Computed properties of Ca2Zn3S4Se (I-4m2)

Ca2Zn3S4Se was built from Mg2Zn3S4Se (I-4m2; itself a constructed crystal) by replacing Mg by Ca.

We optimised the atoms and lattice with plane-wave r2SCAN, keeping the symmetry. For comparison we relaxed it with the hybrid HSE06, PBEsol and the machine-learned potential MACE-MPA-0+D3(BJ).

Computing times, on virtual CPUs of a shared AMD EPYC server
Method | k-points | One run
r2SCAN | 6×6×6 | 67 s on 1 CPU
PBEsol | 6×6×6 | 37 s on 1 CPU
r2SCAN+D4 | 6×6×6 | 39 s on 1 CPU
HSE06 | 4×4×4 | 91 s on 2 CPUs
PBE0 | 4×4×4 | 92 s on 2 CPUs
MACE-MPA-0+D3(BJ) | n/a | under 1 s on 1 CPU
One run is the wall time to compute the 10-atom cell from scratch, at fixed geometry with those k-points, plus any analysis of its bands, orbitals and charges, which differs between methods. Semilocal runs correct the energies, forces and stresses of HSE06 and PBE0 for a coarse k-mesh, and a single run's time leaves them out.

A machine-learned potential finds that this structure, once disturbed, distorts and gains at least 47 meV per atom. The formation energy's elemental references include the S8 molecule. The HSE06 k-mesh is coarse, which can put its gap about 0.05 eV off.

{"space_group": "I-4m2 (No. 119)", "abc_angstrom": [4.032, 4.032, 29.737], "angles": [90, 90, 90], "sites": [["Ca", "4e", 0, 0, 0.1859], ["S", "4f", 0, 0.5, 0.0419], ["S", "4f", 0.5, 0, 0.1265], ["Zn", "2a", 0, 0, 0], ["Zn", "4e", 0, 0, 0.4161], ["Se", "2c", 0, 0.5, 0.25]]}

Ca has 2 S at 2.68 and 2 Se at 2.77 Å; Zn has 4 S at 2.37 to 2.38 Å.

Property | r2SCAN | HSE06 | PBEsol | MACE-MPA-0+D3(BJ)
Band gap (eV) | 2.51 | 3.06 | 1.99 | n/a
Formation energy (eV/atom) | −1.361 | −1.312 | −1.157 | −1.208
Volume per atom (Å³) | 24.17 | 24.51 | 23.61 | 23.98
Harmonic-mean electron mass (m_e) | 0.284 | 0.267 | 0.251 | n/a
Harmonic-mean hole mass (m_e) | n/a | 1.36 | n/a | n/a
Long-wavelength refractive index | 2.17 | n/a | 2.30 | n/a

In r2SCAN the valence edge is mainly S p.

At 0 K, r2SCAN finds it unstable, with imaginary vibration at the zone centre (down to 26i cm⁻¹).